Relaxed structures: MgS0.875Se0.125/ZnS0.5Se0.5 on GaAs(001)

Each layer is strained to the substrate's lattice, and an alloy is one quasirandom cell.

Bulk ZnS0.5Se0.5, strained in its (001) plane (ZnS0.5Se0.5), relaxed in r2SCAN+rVV10:
{"group": "C2", "cell": {"a": 11.302, "b": 11.302, "c": 10.65, "beta": 90.0}, "sites": [["S", "4c", 0.1221, 0.125, 0.6288], ["S", "4c", 0.1225, 0.125, 0.1213], ["S", "4c", 0.125, 0.8778, 0.8782], ["S", "4c", 0.1252, 0.3723, 0.8793], ["Se", "4c", 0.1251, 0.8775, 0.3708], ["Se", "4c", 0.1252, 0.3724, 0.3722], ["Se", "4c", 0.1274, 0.625, 0.1216], ["Se", "4c", 0.1278, 0.6249, 0.6286], ["Zn", "2a", 0, 0.2493, 0], ["Zn", "2a", 0, 0.7587, 0], ["Zn", "2b", 0, 0.2413, 0.5], ["Zn", "2b", 0, 0.7504, 0.5], ["Zn", "4c", 0.0039, 0.0046, 0.7573], ["Zn", "4c", 0.0043, 0.4951, 0.7571], ["Zn", "4c", 0.2412, 0.2499, 0.7509], ["Zn", "4c", 0.245, 0.0043, 0.5063], ["Zn", "4c", 0.2455, 0.9961, 0.0059], ["Zn", "4c", 0.2495, 0.2501, 0.2365]]}

A superlattice of the two layers (24 Mg, 35 S, 13 Se and 24 Zn atoms), relaxed in r2SCAN:
96
Lattice="7.9917 0 0 0 7.9917 0 0 0 33.1553" pbc="T T T"
Mg 0.062 3.996 0.639
Mg 7.982 0.001 0.728
Mg 3.934 3.94 0.688
Mg 4.004 0.053 0.774
S 1.986 3.988 2.15
Se 6.006 3.99 2.146
S 1.987 0.006 2.158
S 6.004 0.005 2.177
Mg 5.996 1.947 3.646
Mg 1.992 1.997 3.584
Mg 1.999 5.992 3.574
Mg 5.992 6.045 3.638
S 0.015 1.991 5.02
S 3.979 1.99 5.025
S 0.015 5.999 5.024
S 3.98 5.999 5.027
Mg 0.007 0.007 6.435
Mg 0 3.987 6.425
Mg 3.994 3.994 6.441
Mg 3.989 -0.001 6.451
S 1.988 0.012 7.85
S 6.003 0.013 7.849
S 1.988 3.98 7.849
S 6.003 3.98 7.85
Mg 1.938 5.997 9.23
Mg 6.054 5.992 9.243
Mg 1.995 1.99 9.287
Mg 5.996 1.997 9.301
S 0.01 1.986 10.716
S 3.986 1.985 10.713
S 0.009 6.005 10.717
Se 3.987 6.005 10.715
Mg 0.06 3.994 12.117
Mg 0.007 0.001 12.166
Mg 3.989 0.059 12.223
Mg 3.935 3.935 12.174
S 1.984 0.009 13.625
S 6.007 0.007 13.601
S 1.983 3.988 13.632
Se 6.008 3.989 13.628
Mg 1.995 5.997 15.049
Mg 5.992 1.926 15.096
Mg 1.995 1.996 15.057
Mg 5.995 6.067 15.09
S 0.003 1.977 16.474
S 3.989 1.978 16.484
S 0.005 6.016 16.48
S 3.99 6.017 16.479
Zn 4.051 4.001 17.729
Zn 7.937 3.984 17.711
Zn 0.007 0.013 17.775
Zn 3.985 7.99 17.794
S 6 0.009 19.042
S 6.002 3.989 19.046
S 1.988 0.009 19.067
Se 1.99 3.993 19.073
Zn 5.998 1.994 20.341
Zn 6.045 6 20.304
Zn 1.995 1.932 20.418
Zn 1.936 6.066 20.389
S 4.021 1.976 21.657
S 7.968 1.979 21.655
Se 4.018 6.014 21.693
S 7.961 6.017 21.67
Zn 7.985 3.99 22.908
Zn 7.926 0.011 22.973
Zn 4.072 0.079 23.045
Zn 4.006 3.916 22.983
Se 1.98 0.022 24.352
S 6.021 0.028 24.354
Se 1.977 3.971 24.355
Se 6.019 3.974 24.363
Zn 6.065 1.929 25.739
Zn 1.997 5.996 25.74
Zn 6.002 6.069 25.664
Zn 1.923 1.991 25.807
Se 4.018 1.979 27.11
S 7.966 1.975 27.118
Se 4.025 6.014 27.117
Se 7.969 6.01 27.119
Zn 7.915 3.922 28.432
Zn 7.979 0.066 28.493
Zn 4.077 3.989 28.501
Zn 4.008 0.007 28.561
S 1.975 0.027 29.778
S 6.017 0.023 29.812
Se 1.977 3.975 29.786
S 6.019 3.973 29.824
Zn 6.002 1.988 31.135
Zn 6.068 6.003 31.062
Zn 1.922 6.069 31.079
Zn 1.992 1.929 31.157
S 0 1.97 32.432
S 3.997 1.968 32.416
Se 3.995 6.021 32.399
S 7.991 6.023 32.422
